Relaxed surfaces of LaAl7Cu16Ga8Te32 (P-4)

Miller indices refer to the conventional cell with roughly a = 12.1 Å, c = 12.0 Å. A slab's termination, or an adsorbate's site, needn't be the most stable one. Unless it was free, the lattice is the bulk crystal's, which may come from another functional.

A (110) slab (14 Al, 32 Cu, 16 Ga, 2 La and 64 Te atoms), relaxed in r2SCAN with the first 64 atoms held:
128
Lattice="12.1195 0 0 0 17.1564 0 0 0 31.1012" pbc="T T F"
La 0 0 12.214
Cu 6.06 0 12.214
Te 4.558 2.114 12.195
Te 10.374 2.489 12.236
Al 6.05 4.304 12.211
Cu 0.033 4.357 12.205
Te 10.611 6.425 12.17
Al 0 8.578 12.214
Cu 6.06 8.578 12.214
Te 4.54 10.675 12.174
Cu 0.033 12.799 12.223
Al 6.05 12.852 12.216
Te 10.374 14.667 12.191
Te 4.558 15.043 12.233
Te 4.54 6.481 12.253
Te 10.611 10.732 12.257
Te 7.561 0.019 14.328
Te 1.519 4.327 14.325
Te 7.579 8.618 14.311
Te 1.523 12.914 14.326
Ga 3.114 2.187 14.438
Cu 9.02 2.153 14.404
Te 7.542 4.27 14.401
Cu 3.026 6.436 14.351
Ga 9.09 6.43 14.352
Te 1.508 8.535 14.367
Ga 3.03 10.717 14.362
Cu 9.093 10.715 14.356
Te 7.51 12.763 14.427
Ga 9.006 14.932 14.4
Cu 3.1 14.966 14.367
Te 1.746 17.134 14.703
Te 4.61 6.365 16.398
Cu 12.087 8.569 16.435
Al 6.069 0.003 16.518
Te 10.597 2.113 16.456
Al 0.002 4.289 16.503
Cu 6.091 4.289 16.503
Te 10.597 6.466 16.549
Al 6.069 8.576 16.488
Te 10.6 10.69 16.465
Te 4.577 10.765 16.522
Cu 6.028 12.867 16.503
Al 12.118 12.867 16.503
Te 4.577 14.969 16.484
Te 10.6 15.045 16.54
Cu 12.087 0.009 16.571
Te 4.61 2.213 16.607
Te 1.746 8.601 18.303
Te 1.508 0.043 18.639
Te 7.542 4.308 18.605
Ga 3.114 6.392 18.568
Cu 9.02 6.425 18.602
Cu 3.1 10.768 18.639
Ga 9.006 10.802 18.605
Te 7.51 12.972 18.579
Ga 3.03 15.018 18.644
Cu 9.093 15.019 18.649
Cu 3.026 2.142 18.655
Ga 9.09 2.148 18.653
Te 1.519 4.252 18.68
Te 7.561 8.559 18.678
Te 1.523 12.821 18.679
Te 7.579 17.117 18.695
Te 4.594 2.269 7.464
Te 4.396 10.782 7.594
Te 10.525 6.48 7.69
Te 4.599 15.004 7.806
Te 10.523 15.093 7.754
Te 4.386 6.506 7.884
Te 10.525 10.748 7.931
Te 10.53 2.165 7.974
Cu 5.556 4.325 8.489
Cu 5.617 12.764 8.477
Al 5.515 0.194 8.577
Cu 11.651 8.537 8.569
Cu 11.724 17.134 8.59
Al 11.609 4.436 8.69
Al 5.463 8.762 8.651
Al 11.612 13.008 8.668
Te 1.836 0.07 9.734
Cu 3.488 2.09 9.779
Cu 9.265 6.378 9.933
Cu 3.258 10.609 9.897
Cu 9.153 14.934 9.918
Te 7.516 4.434 10.028
Te 7.546 12.884 10.05
Ga 3.111 14.949 9.97
Ga 8.93 2.213 10.064
Te 1.626 4.132 10.142
Ga 2.978 6.408 10.099
Te 7.599 8.474 10.125
Te 1.538 8.632 10.074
Ga 9.038 10.696 10.104
Te 1.614 12.749 10.146
Te 7.593 17.083 10.133
Te 4.578 2.042 20.72
Te 10.436 6.184 20.746
Te 4.614 10.659 20.718
Te 10.67 14.896 20.717
Te 10.633 2.175 20.809
Al 6.019 4.254 20.782
Te 4.606 6.507 20.752
Te 10.568 10.782 20.75
Al 6.032 12.885 20.779
Te 4.564 15.089 20.802
Al 12.095 17.126 20.804
Cu 0.098 4.254 20.891
Cu 6.22 8.574 20.91
Cu 0.121 12.77 20.895
Cu 6.212 17.112 20.915
La 0.443 8.376 21.112
Cu 8.598 2.099 22.308
Ga 2.512 2.365 22.273
Cu 8.571 10.672 22.29
Cu 2.545 15.039 22.324
Ga 8.614 15.142 22.292
Ga 8.462 6.505 22.372
Cu 2.783 6.553 22.529
Ga 2.842 10.933 22.624
Te 1.417 0.081 22.999
Te 7.362 4.221 23.028
Te 7.464 12.88 22.968
Te 1.418 4.505 23.1
Te 1.412 12.96 23.131
Te 7.459 0.049 23.167
Te 7.408 8.647 23.194
Te 2.155 8.715 23.754

A (110) slab (14 Al, 32 Cu, 16 Ga, 2 La and 64 Te atoms), relaxed in r2SCAN with the first 63 atoms held:
128
Lattice="12.1195 0 0 0 17.1564 0 0 0 30.7428" pbc="T T F"
Te 4.61 14.943 12.048
Te 10.6 2.111 12.115
Te 4.577 6.391 12.133
Te 10.597 10.691 12.106
Cu 12.087 17.147 12.085
Al 6.069 17.154 12.137
Te 4.577 2.187 12.171
Cu 6.028 4.289 12.152
Al 12.118 4.289 12.152
Te 10.6 6.467 12.19
Al 6.069 8.581 12.168
Cu 12.087 8.587 12.22
Al 0.002 12.867 12.152
Cu 6.091 12.867 12.152
Te 10.597 15.044 12.199
Te 4.61 10.792 12.257
Te 1.746 0.022 13.952
Te 7.51 4.394 14.228
Ga 3.114 14.97 14.217
Cu 3.1 2.19 14.289
Ga 9.006 2.224 14.255
Te 1.523 4.243 14.329
Ga 3.03 6.439 14.293
Cu 9.093 6.441 14.299
Te 7.579 8.539 14.345
Te 1.508 8.621 14.288
Cu 3.026 10.721 14.304
Ga 9.09 10.726 14.303
Te 1.519 12.83 14.33
Te 7.542 12.886 14.254
Cu 9.02 15.003 14.251
Te 7.561 17.137 14.328
La 0 0 16.441
Cu 6.06 0 16.441
Te 4.558 2.114 16.422
Al 6.05 4.304 16.439
Cu 0.033 4.357 16.432
Te 10.611 6.425 16.398
Al 0 8.578 16.441
Cu 6.06 8.578 16.441
Te 4.54 10.675 16.402
Al 6.05 12.852 16.444
Te 10.374 14.667 16.419
Te 10.374 2.489 16.464
Te 4.54 6.481 16.481
Te 10.611 10.732 16.485
Cu 0.033 12.799 16.451
Te 4.558 15.043 16.461
Te 7.579 8.618 18.538
Te 7.561 0.019 18.555
Cu 9.02 2.153 18.632
Te 1.519 4.327 18.553
Te 7.542 4.27 18.629
Cu 3.026 6.436 18.579
Ga 9.09 6.43 18.58
Te 1.508 8.535 18.595
Ga 3.03 10.717 18.59
Cu 9.093 10.715 18.584
Te 1.523 12.914 18.554
Ga 9.006 14.932 18.628
Cu 3.1 14.966 18.594
Ga 3.114 2.187 18.666
Te 7.51 12.763 18.655
La 0.263 8.893 7.546
Te 10.192 10.902 7.483
Te 4.437 15.134 7.537
Te 10.486 2.154 7.592
Te 4.418 6.559 7.603
Te 10.572 6.379 7.798
Te 4.458 2.211 7.872
Te 4.403 10.745 7.916
Te 10.552 14.952 7.891
Al 11.583 0.098 8.54
Cu 11.671 4.168 8.479
Cu 5.605 8.559 8.538
Cu 11.65 12.654 8.492
Cu 5.6 17.149 8.489
Al 5.423 13.083 8.616
Al 5.462 4.5 8.653
Cu 3.251 14.849 9.806
Cu 9.267 2.122 9.864
Cu 3.247 6.362 9.899
Cu 9.258 10.737 9.874
Te 7.609 0.087 10
Ga 2.972 2.097 10.04
Te 1.544 4.33 10.013
Ga 9.109 6.468 9.968
Te 7.623 8.677 10.02
Te 1.541 12.846 9.999
Ga 9.028 14.998 10.03
Te 1.575 16.999 10.008
Te 7.63 4.247 10.071
Te 7.578 12.782 10.055
Ga 3.016 10.621 10.167
Te 1.604 8.429 10.255
Te 1.744 17.136 18.957
Te 10.671 2.025 20.644
Te 4.593 6.33 20.65
Te 10.671 10.619 20.634
Al 12.1 4.258 20.714
Te 10.652 6.475 20.715
Al 6.039 8.547 20.706
Al 12.099 12.847 20.719
Te 4.637 14.876 20.702
Te 10.655 15.065 20.725
Al 6.045 17.128 20.741
Te 4.649 2.227 20.818
Cu 0.165 8.521 20.829
Te 4.555 10.74 20.755
Cu 6.252 4.276 20.895
Cu 6.201 12.761 20.906
Cu 0.175 17.112 21.035
Ga 8.622 2.283 22.238
Cu 8.645 6.385 22.233
Ga 2.533 6.568 22.226
Ga 8.62 10.853 22.221
Cu 2.598 2.065 22.303
Cu 2.528 10.645 22.251
Cu 8.654 14.951 22.256
Ga 2.567 15.147 22.279
Te 1.434 4.273 22.893
Te 7.5 8.573 22.884
Te 1.426 12.858 22.904
Te 7.522 17.149 22.91
Te 7.513 4.362 23.14
Te 1.361 8.619 23.109
Te 7.496 12.917 23.125
Te 1.466 0.047 23.259

A (101) slab (14 Al, 32 Cu, 16 Ga, 2 La and 64 Te atoms), relaxed in r2SCAN with the first 63 atoms held:
128
Lattice="12.1314 0 0 0 17.148 0 0 0 30.8238" pbc="T T F"
Te 10.623 10.739 12.138
Te 4.566 10.759 12.146
Cu 6.066 12.826 12.131
Te 4.672 14.964 12.09
Cu 12.105 17.113 12.077
Te 4.574 2.11 12.185
Te 10.625 2.086 12.187
Al 0 4.276 12.155
Al 6.066 4.274 12.154
Te 4.512 6.396 12.166
Te 10.565 6.419 12.159
Ga 6.059 8.56 12.155
Cu 0 12.848 12.154
Te 10.65 14.977 12.15
Cu 6.07 17.143 12.152
Ga 0.027 8.56 12.274
Te 1.744 0.006 13.95
Cu 9.057 2.144 14.236
Ga 3.119 14.949 14.219
Te 7.579 0.018 14.259
Cu 3.087 2.181 14.291
Te 1.566 4.277 14.298
Te 7.619 4.285 14.275
Cu 3.04 6.41 14.297
Cu 9.092 6.416 14.292
Te 7.577 8.512 14.338
Al 3.042 10.701 14.313
Al 9.086 10.69 14.297
Te 1.481 12.843 14.282
Te 7.459 12.783 14.269
Ga 9.012 14.912 14.257
Te 1.542 8.518 14.43
Te 10.355 2.451 16.443
Ga 6.072 4.271 16.44
Ga 12.105 4.39 16.439
Te 4.555 6.454 16.394
Te 10.59 6.546 16.4
Cu 6.066 8.557 16.441
Te 4.611 10.7 16.448
Te 10.658 10.666 16.43
Cu 0.026 12.768 16.418
Cu 6.062 12.842 16.448
La 0 17.131 16.441
Al 6.066 17.13 16.439
Te 4.494 2.125 16.454
Cu 0 8.58 16.463
Te 10.387 14.641 16.461
Te 4.552 14.949 16.473
Te 1.473 8.544 18.55
Te 1.506 12.876 18.54
Cu 3.071 2.193 18.615
Te 1.508 4.253 18.619
Te 7.565 4.26 18.638
Al 3.045 6.411 18.571
Al 9.09 6.427 18.582
Te 7.52 8.562 18.584
Ga 3.034 10.694 18.589
Ga 9.097 10.703 18.58
Te 7.558 12.873 18.563
Cu 3.074 14.924 18.6
Cu 9.044 14.979 18.637
Te 7.637 17.142 18.583
Cu 9.06 2.155 18.652
Te 10.177 6.195 7.496
Te 10.498 2.069 7.747
Te 4.419 2.165 7.696
Te 4.269 6.453 7.694
Te 4.46 10.748 7.721
La 0.752 7.39 7.826
Te 10.858 10.271 7.786
Te 10.521 14.832 7.802
Te 4.493 15.018 7.826
Cu 11.58 4.307 8.404
Cu 11.586 17.05 8.423
Cu 5.594 0.073 8.47
Cu 5.516 4.295 8.493
Ga 11.705 12.573 8.459
Al 5.483 8.518 8.575
Ga 5.696 12.869 8.608
Te 1.46 0.034 9.949
Ga 3.118 2.165 9.903
Ga 9.154 2.152 9.921
Te 1.489 4.384 9.948
Cu 9.279 6.32 9.897
Cu 9.312 10.568 9.859
Te 7.573 4.338 9.999
Cu 3.083 6.479 10.027
Te 7.654 8.496 9.995
Cu 3.175 10.79 9.98
Al 9.096 15.021 10.002
Al 3.006 15.082 10.016
Te 7.748 12.689 10.128
Te 1.587 12.823 10.117
Te 7.556 17.146 10.053
Te 1.745 8.674 10.346
Te 1.78 17.133 18.927
Te 10.748 2.145 20.619
Te 4.681 2.209 20.654
Te 4.628 6.445 20.695
Te 10.708 6.436 20.677
Te 10.648 10.625 20.731
Te 4.524 14.868 20.72
Te 10.594 14.914 20.684
Ga 6.023 17.008 20.701
Cu 0.055 4.298 20.779
Cu 6.152 4.335 20.82
Cu 0.163 8.589 20.794
Cu 6.189 8.6 20.817
Te 4.55 10.627 20.766
Al 0.092 12.783 20.815
Al 6.169 12.756 20.846
Ga 0.039 16.993 20.887
Al 8.638 2.152 22.067
Al 2.606 2.127 22.163
Cu 8.622 14.908 22.243
Ga 8.639 6.549 22.259
Ga 2.542 6.553 22.256
Cu 2.494 10.681 22.267
Cu 8.611 10.677 22.257
Cu 2.567 14.942 22.319
Te 7.515 17.128 22.886
Te 1.435 4.278 22.993
Te 7.542 4.288 23.023
Te 1.382 12.831 23.02
Te 7.486 12.808 23.035
Te 1.346 8.594 23.087
Te 7.445 8.598 23.071
Te 1.491 17.138 23.105
